Relaxed structures from a DFT study of interstitial H near the interface of pseudomorphic Al0.25Ga0.75N on GaN(0001)

They can include metastable forms and reference structures, such as a clean host or a free molecule. Learned potentials proposed many of the starting structures, and made any amorphous part.

A periodic cell (Al20Ga140HN160, net moment 1 μB), relaxed in r2SCAN:
321
Lattice="12.7344 0 0 0 11.0283 0 0 0 25.7721" pbc="T T T"
N 3.182 1.839 0.671
N 6.365 1.84 0.716
N 9.549 1.838 0.669
N 12.733 1.84 0.716
N 1.589 4.594 0.716
N 4.775 4.594 0.716
N 7.955 4.595 0.714
N 11.143 4.595 0.714
N 3.182 7.355 0.718
N 6.365 7.353 0.669
N 9.549 7.354 0.71
N 12.733 7.353 0.669
N 1.592 10.109 0.716
N 4.772 10.109 0.716
N 7.959 10.109 0.714
N 11.139 10.109 0.714
Ga 1.595 0.923 1.341
Ga 4.768 0.923 1.341
Ga 7.962 0.923 1.339
Ga 11.136 0.923 1.339
Ga 3.182 3.67 1.341
Ga 9.549 3.671 1.337
Ga 1.584 6.436 1.339
Ga 4.779 6.436 1.339
Ga 7.953 6.437 1.336
Ga 11.145 6.437 1.336
Ga 6.365 9.185 1.339
Ga 9.549 9.19 1.348
Ga 12.733 9.185 1.339
Ga 6.365 3.676 1.352
Ga 12.733 3.676 1.352
Ga 3.182 9.192 1.353
N 1.593 0.922 3.297
N 4.77 0.922 3.297
N 7.958 0.921 3.293
N 11.14 0.921 3.293
N -0.001 3.676 3.304
N 3.182 3.673 3.297
N 6.364 3.676 3.304
N 9.549 3.675 3.29
N 1.588 6.433 3.293
N 4.776 6.433 3.293
N 7.956 6.435 3.29
N 11.142 6.435 3.29
N -0.001 9.189 3.293
N 3.182 9.193 3.304
N 6.364 9.189 3.293
N 9.549 9.19 3.296
Ga -0.001 1.836 3.931
Ga 3.182 1.838 3.938
Ga 6.364 1.836 3.931
Ga 9.549 1.84 3.928
Ga 1.592 4.595 3.932
Ga 4.771 4.595 3.932
Ga 7.959 4.597 3.925
Ga 11.139 4.597 3.925
Ga 3.182 7.351 3.924
Ga 6.367 7.352 3.928
Ga 9.549 7.352 3.926
Ga 12.731 7.352 3.928
Ga 1.588 10.112 3.931
Ga 4.775 10.112 3.931
Ga 7.958 10.11 3.925
Ga 11.14 10.11 3.925
N 0.001 1.836 5.891
N 3.182 1.839 5.898
N 6.362 1.836 5.891
N 9.549 1.84 5.881
N 1.594 4.594 5.891
N 4.769 4.594 5.891
N 7.959 4.597 5.879
N 11.138 4.597 5.879
N 3.182 7.352 5.878
N 6.367 7.352 5.881
N 9.549 7.352 5.881
N 12.731 7.352 5.881
N 1.588 10.114 5.891
N 4.775 10.114 5.891
N 7.959 10.109 5.879
N 11.138 10.109 5.879
Ga 1.592 0.922 6.531
Ga 4.771 0.921 6.531
Ga 7.96 0.916 6.511
Ga 11.137 0.916 6.511
Ga 3.182 3.673 6.531
Ga 6.37 3.679 6.509
Ga 9.549 3.677 6.515
Ga 12.728 3.679 6.509
Ga 1.589 6.438 6.511
Ga 4.774 6.438 6.511
Ga 7.959 6.434 6.516
Ga 11.139 6.434 6.516
Ga 3.182 9.188 6.509
Ga 6.371 9.19 6.511
Ga 9.549 9.189 6.516
Ga 12.727 9.19 6.511
N 1.597 0.923 8.51
N 4.767 0.923 8.51
N 7.963 0.915 8.466
N 11.136 0.915 8.465
N 3.182 3.67 8.511
N 6.374 3.681 8.466
N 9.549 3.676 8.472
N 12.725 3.681 8.466
N 1.588 6.441 8.466
N 4.776 6.441 8.466
N 7.96 6.433 8.472
N 11.138 6.433 8.472
N 3.182 9.183 8.466
N 6.374 9.188 8.466
N 9.549 9.19 8.476
N 12.725 9.188 8.466
Ga 3.182 1.839 9.145
Ga 6.386 1.846 9.087
Ga 9.549 1.839 9.103
Ga 12.712 1.846 9.087
Ga 1.573 4.609 9.087
Ga 4.791 4.609 9.087
Ga 7.965 4.599 9.108
Ga 11.133 4.599 9.108
Ga 3.182 7.347 9.106
Ga 6.372 7.352 9.103
Ga 9.549 7.352 9.11
Ga 12.726 7.352 9.103
Ga 1.585 10.089 9.087
Ga 4.779 10.088 9.086
Ga 7.96 10.11 9.108
Ga 11.139 10.11 9.108
N 6.402 1.849 11.042
N 12.695 1.85 11.042
N 1.561 4.623 11.042
N 4.802 4.623 11.042
N 1.578 10.071 11.042
N 4.785 10.071 11.042
N 9.549 1.843 11.059
N 7.963 4.598 11.068
N 11.133 4.598 11.068
N 3.181 7.345 11.067
N 6.376 7.351 11.059
N 9.548 7.351 11.069
N 12.721 7.351 11.059
N 7.957 10.113 11.068
N 11.14 10.113 11.068
N 3.181 1.838 11.256
Ga 1.473 0.852 11.624
Ga 4.89 0.852 11.623
Ga 3.181 3.812 11.624
Ga 7.979 0.919 11.71
Ga 11.118 0.919 11.71
Ga 6.376 3.683 11.694
Ga 9.549 3.676 11.709
Ga 12.721 3.683 11.695
Ga 7.962 6.432 11.709
Ga 11.135 6.432 11.709
Ga 1.575 6.455 11.709
Ga 4.787 6.455 11.709
Ga 3.181 9.181 11.694
Ga 6.384 9.173 11.71
Ga 9.549 9.188 11.698
Ga 12.713 9.173 11.71
Al 3.182 1.839 13.389
N 1.589 0.918 13.608
N 4.775 0.918 13.607
N 0.002 3.675 13.643
N 3.182 3.679 13.607
N 6.362 3.675 13.643
N 3.182 9.194 13.642
N 9.549 9.191 13.647
N 7.987 0.939 13.671
N 11.111 0.939 13.671
N 9.549 3.64 13.671
N 1.558 6.451 13.67
N 4.806 6.451 13.67
N 7.926 6.45 13.671
N 11.172 6.45 13.671
N 0 9.155 13.671
N 6.364 9.155 13.671
Ga 0 1.842 14.287
Ga 6.364 1.842 14.287
Al 9.549 1.84 14.277
Ga 1.588 4.593 14.286
Ga 4.776 4.593 14.286
Ga 7.958 4.596 14.289
Ga 11.14 4.596 14.289
Ga 3.182 7.353 14.288
Al 6.367 7.352 14.276
Ga 9.549 7.353 14.289
Al 12.73 7.352 14.276
Ga 1.593 10.109 14.286
Ga 4.771 10.109 14.286
Ga 7.959 10.11 14.289
Ga 11.139 10.109 14.289
H 3.18 1.839 15.419
N 9.549 1.84 16.169
N 0.002 1.871 16.243
N 6.361 1.871 16.243
N 1.564 4.577 16.243
N 4.799 4.577 16.243
N 7.922 4.574 16.245
N 11.175 4.575 16.245
N 3.182 7.393 16.245
N 6.366 7.352 16.169
N 9.549 7.387 16.246
N 12.731 7.352 16.169
N 1.619 10.097 16.243
N 4.744 10.097 16.243
N 7.988 10.092 16.246
N 11.109 10.092 16.246
N 3.181 1.839 16.428
Al 9.549 9.189 16.848
Ga 1.542 0.892 16.91
Ga 4.82 0.892 16.91
Ga 7.969 0.922 16.852
Ga 11.128 0.922 16.852
Al 0 3.676 16.851
Ga 3.181 3.731 16.91
Al 6.363 3.676 16.851
Ga 9.549 3.67 16.852
Ga 1.581 6.444 16.852
Ga 4.782 6.444 16.852
Ga 7.952 6.435 16.852
Ga 11.145 6.435 16.852
Al 3.181 9.194 16.851
Ga 6.37 9.179 16.852
Ga 12.727 9.179 16.852
N 0.001 3.675 18.741
N 6.362 3.675 18.741
N 3.182 9.193 18.741
N 9.549 9.191 18.738
N 1.613 0.933 18.845
N 4.75 0.933 18.845
N 7.99 0.94 18.808
N 11.108 0.94 18.808
N 3.182 3.65 18.845
N 9.549 3.638 18.808
N 1.556 6.453 18.808
N 4.807 6.453 18.808
N 7.924 6.452 18.807
N 11.174 6.452 18.807
N 6.365 9.152 18.808
N 12.733 9.152 18.808
Al 3.182 1.838 19.433
Ga 6.374 1.848 19.433
Al 9.549 1.839 19.415
Ga 12.724 1.848 19.433
Ga 1.577 4.598 19.434
Ga 4.787 4.599 19.434
Ga 7.952 4.592 19.416
Ga 11.146 4.592 19.416
Ga 3.182 7.359 19.417
Al 6.367 7.352 19.415
Ga 9.549 7.359 19.414
Al 12.731 7.352 19.415
Ga 1.594 10.097 19.434
Ga 4.77 10.097 19.434
Ga 7.964 10.106 19.416
Ga 11.134 10.106 19.416
N 3.182 1.839 21.314
N 9.549 1.838 21.301
N 6.365 7.353 21.301
N 12.732 7.353 21.301
N 6.368 1.878 21.383
N 12.73 1.878 21.383
N 1.554 4.578 21.383
N 4.809 4.579 21.383
N 7.924 4.576 21.371
N 11.173 4.576 21.371
N 3.182 7.39 21.373
N 9.549 7.391 21.37
N 1.623 10.087 21.383
N 4.74 10.087 21.383
N 7.99 10.091 21.371
N 11.108 10.091 21.371
Ga 1.595 0.923 21.985
Ga 4.768 0.922 21.985
Ga 7.966 0.923 21.982
Ga 11.132 0.922 21.982
Ga 3.182 3.671 21.985
Al 6.368 3.678 21.986
Ga 9.549 3.669 21.978
Al 12.729 3.678 21.986
Ga 1.582 6.44 21.983
Ga 4.781 6.44 21.983
Ga 7.951 6.437 21.977
Ga 11.147 6.437 21.977
Al 3.182 9.188 21.987
Ga 6.368 9.181 21.982
Al 9.549 9.19 21.977
Ga 12.73 9.181 21.982
N 1.624 0.94 23.936
N 4.739 0.939 23.936
N 7.993 0.939 23.934
N 11.105 0.939 23.934
N 3.182 3.637 23.937
N 9.549 3.636 23.931
N 6.366 3.677 23.874
N 12.732 3.677 23.874
N 1.555 6.455 23.935
N 4.808 6.455 23.935
N 7.922 6.454 23.93
N 11.176 6.454 23.93
N 3.182 9.19 23.875
N 6.366 9.15 23.934
N 9.549 9.191 23.867
N 12.732 9.15 23.934
Al 3.182 1.839 24.547
Ga 6.366 1.843 24.538
Al 9.549 1.839 24.545
Ga 12.732 1.843 24.538
Ga 1.586 4.594 24.539
Ga 4.778 4.594 24.539
Ga 7.954 4.594 24.537
Ga 11.144 4.594 24.537
Ga 3.182 7.357 24.541
Al 6.366 7.353 24.546
Ga 9.549 7.357 24.533
Al 12.732 7.353 24.546
Ga 1.593 10.107 24.539
Ga 4.77 10.107 24.539
Ga 7.962 10.107 24.537
Ga 11.136 10.107 24.537

A periodic cell (Al20Ga140HN160, net moment 1 μB), relaxed in r2SCAN:
321
Lattice="12.7344 0 0 0 11.0283 0 0 0 25.7721" pbc="T T T"
N 3.182 1.838 0.669
N 6.365 1.84 0.714
N 9.548 1.838 0.667
N 12.732 1.84 0.714
N 1.588 4.594 0.714
N 4.775 4.595 0.714
N 7.955 4.595 0.713
N 11.142 4.595 0.713
N 3.182 7.354 0.715
N 6.365 7.353 0.667
N 9.549 7.354 0.712
N 12.732 7.352 0.668
N 1.591 10.108 0.714
N 4.772 10.109 0.714
N 7.959 10.109 0.712
N 11.138 10.109 0.713
Ga 1.595 0.922 1.341
Ga 4.768 0.922 1.342
Ga 7.962 0.922 1.34
Ga 11.135 0.922 1.341
Ga 3.182 3.67 1.341
Ga 9.549 3.67 1.34
Ga 1.584 6.436 1.341
Ga 4.779 6.437 1.341
Ga 7.952 6.437 1.34
Ga 11.145 6.436 1.34
Ga 6.365 9.185 1.341
Ga 12.732 9.184 1.341
Ga 6.366 3.676 1.352
Ga 12.732 3.676 1.353
Ga 3.182 9.191 1.353
Ga 9.548 9.19 1.352
N 1.593 0.92 3.294
N 4.773 0.92 3.294
N 7.96 0.92 3.293
N 11.14 0.92 3.293
N -0.001 3.676 3.301
N 3.183 3.674 3.294
N 6.366 3.676 3.301
N 9.55 3.674 3.293
N 1.589 6.434 3.294
N 4.777 6.434 3.293
N 7.956 6.434 3.292
N 11.143 6.434 3.293
N -0.001 9.188 3.293
N 3.183 9.19 3.301
N 6.366 9.188 3.293
N 9.55 9.19 3.3
Ga -0.001 1.837 3.931
Ga 3.183 1.838 3.935
Ga 6.367 1.837 3.931
Ga 9.55 1.838 3.934
Ga 1.592 4.595 3.931
Ga 4.774 4.595 3.931
Ga 7.96 4.595 3.93
Ga 11.141 4.595 3.931
Ga -0.001 7.352 3.934
Ga 3.183 7.351 3.931
Ga 6.367 7.352 3.934
Ga 9.55 7.351 3.931
Ga 1.59 10.109 3.931
Ga 4.776 10.109 3.931
Ga 7.958 10.109 3.931
Ga 11.142 10.109 3.931
N 0 1.837 5.886
N 3.184 1.837 5.888
N 6.368 1.837 5.885
N 9.551 1.837 5.886
N 1.592 4.594 5.886
N 4.775 4.594 5.886
N 7.96 4.595 5.885
N 11.142 4.595 5.885
N 0 7.351 5.887
N 3.183 7.351 5.885
N 6.368 7.351 5.886
N 9.551 7.351 5.885
N 1.591 10.108 5.886
N 4.776 10.108 5.886
N 7.959 10.108 5.885
N 11.143 10.108 5.885
Ga 1.591 0.918 6.521
Ga 4.776 0.918 6.52
Ga 7.96 0.918 6.52
Ga 11.143 0.917 6.52
Ga -0.001 3.675 6.52
Ga 3.184 3.676 6.521
Ga 6.368 3.676 6.519
Ga 9.551 3.676 6.521
Ga 1.592 6.432 6.52
Ga 4.775 6.433 6.519
Ga 7.96 6.432 6.52
Ga 11.142 6.432 6.521
Ga -0.001 9.189 6.52
Ga 3.183 9.189 6.519
Ga 6.368 9.189 6.519
Ga 9.551 9.189 6.521
N 1.592 0.917 8.478
N 4.778 0.917 8.477
N 7.962 0.917 8.475
N 11.143 0.917 8.476
N 0.001 3.675 8.478
N 3.185 3.675 8.478
N 6.37 3.676 8.476
N 9.553 3.675 8.476
N 1.592 6.432 8.476
N 4.777 6.433 8.475
N 7.961 6.432 8.476
N 11.143 6.431 8.477
N 0 9.188 8.475
N 3.184 9.187 8.476
N 6.37 9.188 8.475
N 9.552 9.188 8.478
Ga -0.001 1.836 9.107
Ga 3.185 1.836 9.105
Ga 6.372 1.837 9.105
Ga 9.553 1.837 9.107
Ga 1.592 4.595 9.107
Ga 4.778 4.596 9.105
Ga 7.963 4.595 9.11
Ga 11.143 4.594 9.111
Ga 3.185 7.348 9.108
Ga 9.552 7.349 9.111
Ga 0 7.35 9.108
Ga 6.37 7.35 9.107
Ga 1.591 10.105 9.106
Ga 4.778 10.105 9.104
Ga 7.96 10.108 9.109
Ga 11.144 10.108 9.11
N 3.187 1.835 11.069
N 6.374 1.836 11.065
N 9.554 1.837 11.064
N 12.733 1.834 11.068
N 1.593 4.596 11.068
N 4.779 4.598 11.065
N 7.965 4.595 11.069
N 11.143 4.594 11.071
N 0 7.349 11.065
N 3.185 7.346 11.069
N 9.553 7.348 11.07
N 6.37 7.35 11.063
N 1.589 10.103 11.066
N 4.78 10.103 11.065
N 7.959 10.109 11.069
N 11.145 10.108 11.07
Ga 1.587 0.911 11.684
Ga 4.787 0.911 11.677
Ga 7.966 0.918 11.7
Ga 11.14 0.917 11.702
Ga 0.001 3.674 11.693
Ga 3.187 3.682 11.684
Ga 6.372 3.677 11.688
Ga 9.554 3.673 11.704
Ga 1.59 6.434 11.701
Ga 4.78 6.435 11.7
Ga 7.96 6.432 11.703
Ga 11.144 6.431 11.704
Ga 3.184 9.186 11.687
Ga 6.372 9.184 11.7
Ga 9.552 9.187 11.693
Ga 12.732 9.184 11.702
N 6.372 3.677 13.643
N 3.184 9.187 13.643
N 9.551 9.188 13.645
N 1.626 0.928 13.655
N 4.769 0.923 13.652
N 7.995 0.936 13.668
N 11.113 0.933 13.67
N 3.193 3.639 13.656
N 9.555 3.639 13.669
N 0.007 3.671 13.65
N 1.563 6.449 13.67
N 7.93 6.45 13.669
N 11.174 6.447 13.669
N 4.809 6.451 13.667
N -0.001 9.15 13.668
N 6.37 9.152 13.667
Al 3.213 1.819 14.142
Ga 6.379 1.842 14.265
Al 9.553 1.839 14.266
Ga 12.732 1.83 14.272
Ga 1.597 4.598 14.272
Ga 4.784 4.598 14.27
Ga 7.965 4.596 14.28
Ga 11.146 4.592 14.282
Ga 3.186 7.349 14.279
Al 12.732 7.347 14.266
Al 6.372 7.352 14.265
Ga 9.553 7.35 14.281
Ga 1.59 10.1 14.271
Ga 4.778 10.098 14.266
Ga 7.962 10.108 14.278
Ga 11.141 10.104 14.281
H 2.191 2.415 15.839
N 3.055 1.909 16.099
N 9.543 1.842 16.164
N 0.009 1.863 16.248
N 6.343 1.885 16.233
N 1.576 4.568 16.248
N 4.831 4.601 16.238
N 7.932 4.58 16.241
N 11.179 4.571 16.244
N 12.728 7.34 16.163
N 3.184 7.386 16.242
N 6.37 7.365 16.163
N 9.55 7.389 16.242
N 1.61 10.058 16.238
N 4.722 10.108 16.234
N 7.983 10.098 16.24
N 11.106 10.09 16.242
Ga 7.967 0.925 16.846
Ga 11.119 0.92 16.847
Al 6.379 3.69 16.847
Ga 9.552 3.672 16.848
Ga 1.578 6.444 16.848
Ga 7.955 6.441 16.847
Ga 11.142 6.43 16.848
Al 3.175 9.178 16.847
Ga 6.371 9.186 16.846
Al 9.544 9.19 16.842
Ga 12.71 9.158 16.85
Ga 1.506 0.81 16.92
Ga 4.836 0.885 16.875
Al 12.731 3.675 16.855
Ga 3.237 3.801 16.922
Ga 4.794 6.463 16.85
N 0 3.675 18.741
N 6.365 3.681 18.735
N 3.176 9.19 18.736
N 9.544 9.193 18.733
N 1.616 0.928 18.829
N 4.723 0.949 18.791
N 7.981 0.943 18.8
N 11.103 0.939 18.804
N 3.188 3.648 18.83
N 9.548 3.639 18.804
N 1.555 6.452 18.805
N 4.808 6.457 18.806
N 7.921 6.457 18.803
N 11.171 6.452 18.804
N 12.728 9.149 18.806
N 6.358 9.16 18.801
Al 3.172 1.843 19.422
Al 9.544 1.841 19.412
Ga 12.716 1.849 19.428
Ga 6.367 1.857 19.419
Ga 1.572 4.6 19.43
Ga 4.797 4.605 19.438
Ga 7.955 4.598 19.415
Ga 11.143 4.594 19.416
Al 12.727 7.35 19.415
Ga 3.18 7.357 19.418
Al 6.366 7.358 19.413
Ga 9.547 7.362 19.413
Ga 1.59 10.085 19.437
Ga 4.759 10.1 19.419
Ga 7.96 10.109 19.413
Ga 11.129 10.105 19.415
N 3.178 1.84 21.3
N 9.545 1.839 21.297
N 6.364 7.356 21.298
N 12.731 7.352 21.3
N 6.359 1.878 21.367
N 12.729 1.877 21.375
N 1.555 4.577 21.376
N 4.808 4.58 21.38
N 7.922 4.578 21.368
N 11.172 4.577 21.37
N 3.18 7.392 21.37
N 9.547 7.392 21.367
N 1.62 10.088 21.38
N 4.736 10.095 21.367
N 7.987 10.093 21.366
N 11.105 10.091 21.368
Ga 1.593 0.923 21.983
Ga 4.763 0.925 21.982
Ga 7.961 0.924 21.977
Ga 11.128 0.922 21.98
Ga 3.18 3.671 21.984
Al 6.367 3.678 21.983
Ga 9.547 3.669 21.978
Al 12.728 3.678 21.984
Ga 1.581 6.441 21.983
Ga 4.78 6.444 21.984
Ga 7.949 6.439 21.977
Ga 11.144 6.438 21.978
Al 3.18 9.19 21.984
Ga 6.364 9.185 21.978
Al 9.546 9.191 21.977
Ga 12.725 9.18 21.983
N 1.624 0.94 23.932
N 4.737 0.94 23.931
N 7.99 0.941 23.928
N 11.104 0.94 23.931
N 3.181 3.636 23.933
N 9.548 3.636 23.929
N 6.365 3.676 23.869
N 12.731 3.677 23.87
N 1.554 6.455 23.933
N 4.808 6.455 23.933
N 7.921 6.455 23.929
N 11.174 6.454 23.93
N 3.182 9.191 23.87
N 6.364 9.152 23.929
N 9.547 9.191 23.865
N 12.73 9.15 23.933
Al 3.18 1.839 24.548
Ga 6.365 1.843 24.539
Al 9.547 1.839 24.545
Ga 12.73 1.843 24.539
Ga 1.585 4.594 24.539
Ga 4.778 4.594 24.538
Ga 7.953 4.594 24.537
Ga 11.143 4.594 24.538
Ga 3.181 7.357 24.54
Al 6.365 7.354 24.546
Ga 9.548 7.358 24.536
Al 12.731 7.352 24.547
Ga 1.592 10.107 24.539
Ga 4.769 10.108 24.539
Ga 7.96 10.108 24.536
Ga 11.134 10.107 24.538

A periodic cell (Al20Ga140HN160, charge -1), relaxed in r2SCAN:
321
Lattice="12.7344 0 0 0 11.0283 0 0 0 25.7721" pbc="T T T"
N 0 1.841 0.71
N 3.184 1.839 0.665
N 6.368 1.84 0.712
N 9.55 1.838 0.667
N 1.59 4.595 0.71
N 4.778 4.595 0.711
N 7.957 4.596 0.713
N 11.144 4.595 0.711
N 0 7.353 0.668
N 3.184 7.354 0.713
N 6.368 7.354 0.666
N 9.55 7.356 0.712
N 1.594 10.108 0.71
N 4.774 10.109 0.712
N 7.961 10.109 0.711
N 11.14 10.109 0.712
Ga 1.597 0.923 1.331
Ga 4.77 0.923 1.332
Ga 7.964 0.922 1.334
Ga 11.138 0.923 1.332
Ga 0 3.677 1.343
Ga 3.184 3.671 1.331
Ga 6.367 3.677 1.345
Ga 9.551 3.671 1.333
Ga 1.587 6.436 1.333
Ga 4.781 6.437 1.333
Ga 7.954 6.437 1.334
Ga 11.147 6.437 1.333
Ga 0 9.185 1.333
Ga 3.184 9.191 1.344
Ga 6.367 9.185 1.333
Ga 9.55 9.191 1.345
N 1.594 0.921 3.288
N 4.774 0.921 3.289
N 7.961 0.921 3.29
N 11.14 0.921 3.289
N 0 3.677 3.296
N 3.184 3.675 3.288
N 6.367 3.677 3.297
N 9.55 3.675 3.29
N 1.59 6.435 3.289
N 4.778 6.435 3.289
N 7.957 6.435 3.29
N 11.144 6.435 3.289
N 0 9.189 3.289
N 3.184 9.191 3.297
N 6.367 9.189 3.29
N 9.55 9.191 3.297
Ga 0 1.838 3.925
Ga 3.184 1.839 3.929
Ga 6.367 1.838 3.927
Ga 9.551 1.839 3.93
Ga 1.593 4.596 3.926
Ga 4.775 4.597 3.926
Ga 7.96 4.597 3.927
Ga 11.142 4.597 3.926
Ga 0 7.353 3.929
Ga 3.184 7.352 3.926
Ga 6.367 7.353 3.931
Ga 9.551 7.352 3.927
Ga 1.591 10.111 3.925
Ga 4.777 10.111 3.926
Ga 7.958 10.111 3.928
Ga 11.143 10.111 3.926
N 0 1.839 5.879
N 3.184 1.839 5.881
N 6.368 1.839 5.88
N 9.55 1.84 5.882
N 1.592 4.597 5.88
N 4.776 4.597 5.88
N 7.96 4.597 5.881
N 11.142 4.597 5.88
N 0 7.353 5.881
N 3.184 7.353 5.88
N 6.368 7.353 5.883
N 9.55 7.353 5.881
N 1.592 10.111 5.878
N 4.777 10.11 5.88
N 7.959 10.11 5.881
N 11.142 10.11 5.88
Ga 1.591 0.92 6.518
Ga 4.776 0.92 6.519
Ga 7.959 0.919 6.52
Ga 11.142 0.92 6.519
Ga 0 3.678 6.518
Ga 3.184 3.678 6.519
Ga 6.368 3.678 6.52
Ga 9.55 3.678 6.52
Ga 1.592 6.435 6.52
Ga 4.775 6.434 6.52
Ga 7.959 6.434 6.523
Ga 11.142 6.434 6.52
Ga 0 9.192 6.518
Ga 3.184 9.192 6.518
Ga 6.367 9.191 6.521
Ga 9.55 9.191 6.521
N 1.591 0.92 8.467
N 4.777 0.919 8.47
N 7.958 0.919 8.47
N 11.141 0.919 8.47
N -0.001 3.678 8.471
N 3.185 3.679 8.468
N 6.368 3.678 8.473
N 9.55 3.679 8.47
N 1.592 6.437 8.47
N 4.776 6.435 8.47
N 7.959 6.433 8.475
N 11.141 6.435 8.47
N -0.001 9.192 8.467
N 3.184 9.192 8.47
N 6.368 9.19 8.472
N 9.549 9.189 8.474
Ga -0.001 1.838 9.109
Ga 3.184 1.84 9.107
Ga 6.369 1.839 9.112
Ga 9.549 1.841 9.11
Ga 1.593 4.599 9.11
Ga 4.776 4.598 9.113
Ga 7.96 4.596 9.119
Ga 11.14 4.598 9.113
Ga 3.186 7.354 9.113
Ga 6.367 7.352 9.116
Ga 9.551 7.351 9.118
Ga 12.732 7.355 9.111
Ga 1.591 10.11 9.111
Ga 4.777 10.109 9.112
Ga 7.958 10.11 9.116
Ga 11.143 10.109 9.112
N 3.186 1.839 11.051
N 6.37 1.84 11.061
N 9.546 1.843 11.056
N 12.731 1.835 11.057
N 1.595 4.602 11.057
N 4.776 4.599 11.062
N 7.962 4.596 11.071
N 11.139 4.599 11.062
N 9.551 7.347 11.07
N 3.189 7.355 11.062
N 6.368 7.351 11.064
N 12.729 7.357 11.056
N 1.589 10.11 11.059
N 4.779 10.108 11.061
N 7.957 10.11 11.067
N 11.143 10.107 11.06
Ga 1.593 0.92 11.702
Ga 4.779 0.919 11.698
Ga 7.96 0.921 11.711
Ga 11.134 0.918 11.698
Ga 0 3.678 11.691
Ga 3.185 3.677 11.703
Ga 6.365 3.678 11.707
Ga 9.554 3.676 11.718
Ga 1.59 6.445 11.7
Ga 4.775 6.433 11.717
Ga 7.958 6.433 11.717
Ga 11.146 6.432 11.719
Ga 0.001 9.193 11.714
Ga 3.182 9.195 11.703
Ga 6.366 9.187 11.713
Ga 9.551 9.188 11.702
N 1.623 0.942 13.646
N 4.758 0.931 13.642
N 11.092 0.928 13.64
N 3.183 3.643 13.647
N 0.004 3.677 13.623
N 6.364 3.678 13.649
N 1.561 6.478 13.642
N 3.181 9.202 13.644
N 9.548 9.183 13.644
N 7.987 0.934 13.665
N 9.557 3.642 13.674
N 4.803 6.449 13.672
N 7.928 6.447 13.671
N 11.179 6.447 13.674
N 6.367 9.149 13.668
N 0.001 9.166 13.667
Al 3.195 1.834 14.249
Ga 6.365 1.838 14.289
Al 9.548 1.837 14.274
Ga 12.719 1.831 14.258
Ga 1.593 4.618 14.259
Ga 4.761 4.588 14.313
Ga 7.961 4.59 14.297
Ga 11.165 4.584 14.318
Al 6.365 7.346 14.28
Ga 9.555 7.345 14.295
Al 0.002 7.364 14.276
Ga 3.182 7.364 14.29
Ga 1.592 10.131 14.311
Ga 4.776 10.112 14.289
Ga 7.959 10.105 14.29
Ga 11.138 10.11 14.287
N 3.249 1.804 16.107
N 9.532 1.836 16.165
N 12.653 1.824 16.169
N 6.377 1.873 16.243
N 7.933 4.569 16.25
N 1.567 4.679 16.171
N 6.367 7.342 16.172
N 3.193 7.416 16.242
N 9.555 7.372 16.248
N 12.728 7.381 16.167
N 4.757 10.086 16.243
N 7.989 10.084 16.244
N 11.096 10.078 16.24
N 11.224 4.55 16.267
N 4.782 4.563 16.26
N 1.623 10.131 16.259
Ga 4.779 0.92 16.837
Ga 7.962 0.921 16.848
Ga 11.114 0.911 16.833
Al 6.354 3.677 16.845
Ga 9.579 3.668 16.848
Ga 4.769 6.422 16.847
Ga 7.954 6.427 16.849
Ga 11.169 6.414 16.848
Ga 1.587 6.471 16.832
Ga 0.007 9.21 16.847
Al 3.177 9.216 16.846
Ga 6.366 9.173 16.848
Al 9.55 9.176 16.844
Ga 1.591 1.046 16.878
Al 0.138 3.599 16.888
Ga 3.078 3.618 16.878
H 1.572 2.771 17.488
N 6.373 3.678 18.741
N 3.186 9.185 18.742
N 9.547 9.192 18.738
N 4.74 0.94 18.805
N 7.991 0.939 18.809
N 11.108 0.939 18.802
N 9.544 3.638 18.811
N 12.693 3.701 18.798
N 1.558 6.453 18.803
N 4.814 6.46 18.809
N 7.925 6.453 18.81
N 11.168 6.458 18.811
N 12.729 9.146 18.81
N 6.368 9.155 18.808
N 1.624 0.895 18.861
N 3.222 3.662 18.861
Ga 0.008 1.849 19.413
Al 3.176 1.843 19.415
Ga 6.363 1.847 19.406
Al 9.553 1.84 19.405
Ga 1.587 4.585 19.412
Ga 4.796 4.603 19.42
Ga 7.953 4.59 19.407
Ga 11.13 4.602 19.423
Al 12.732 7.348 19.404
Ga 3.184 7.354 19.404
Al 6.367 7.356 19.407
Ga 9.55 7.362 19.406
Ga 1.595 10.088 19.421
Ga 4.766 10.11 19.406
Ga 7.964 10.109 19.406
Ga 11.139 10.109 19.404
N 3.186 1.837 21.311
N 9.55 1.839 21.3
N 6.369 7.356 21.301
N 12.732 7.35 21.301
N 6.367 1.878 21.371
N 12.731 1.875 21.381
N 1.559 4.58 21.381
N 4.819 4.583 21.387
N 7.926 4.577 21.372
N 11.164 4.583 21.39
N 3.185 7.389 21.371
N 9.549 7.394 21.371
N 1.624 10.078 21.388
N 4.742 10.091 21.371
N 7.991 10.093 21.37
N 11.108 10.09 21.37
Ga 1.597 0.918 21.965
Ga 4.769 0.923 21.97
Ga 7.965 0.925 21.967
Ga 11.136 0.923 21.969
Ga 3.187 3.673 21.965
Al 6.37 3.678 21.975
Ga 9.547 3.669 21.974
Al 12.73 3.679 21.968
Ga 1.585 6.437 21.97
Ga 4.784 6.44 21.973
Ga 7.953 6.438 21.968
Ga 11.146 6.44 21.974
Al 3.184 9.187 21.974
Ga 6.367 9.185 21.968
Al 9.55 9.192 21.969
Ga 12.732 9.179 21.972
N 1.627 0.939 23.931
N 4.742 0.939 23.932
N 7.994 0.94 23.929
N 11.106 0.939 23.932
N 3.185 3.637 23.931
N 9.548 3.635 23.935
N 6.369 3.675 23.871
N 12.733 3.677 23.868
N 1.557 6.456 23.932
N 4.811 6.456 23.934
N 7.924 6.454 23.93
N 11.176 6.457 23.935
N 12.732 9.149 23.933
N 3.186 9.19 23.87
N 6.368 9.151 23.929
N 9.55 9.191 23.866
Ga 0 1.843 24.524
Al 3.183 1.839 24.535
Ga 6.368 1.842 24.529
Al 9.55 1.838 24.538
Ga 1.588 4.593 24.525
Ga 4.779 4.594 24.526
Ga 7.955 4.594 24.53
Ga 11.146 4.594 24.526
Al 0 7.353 24.54
Ga 3.184 7.356 24.53
Al 6.368 7.354 24.538
Ga 9.55 7.358 24.528
Ga 1.595 10.107 24.525
Ga 4.773 10.108 24.529
Ga 7.963 10.108 24.527
Ga 11.138 10.108 24.528
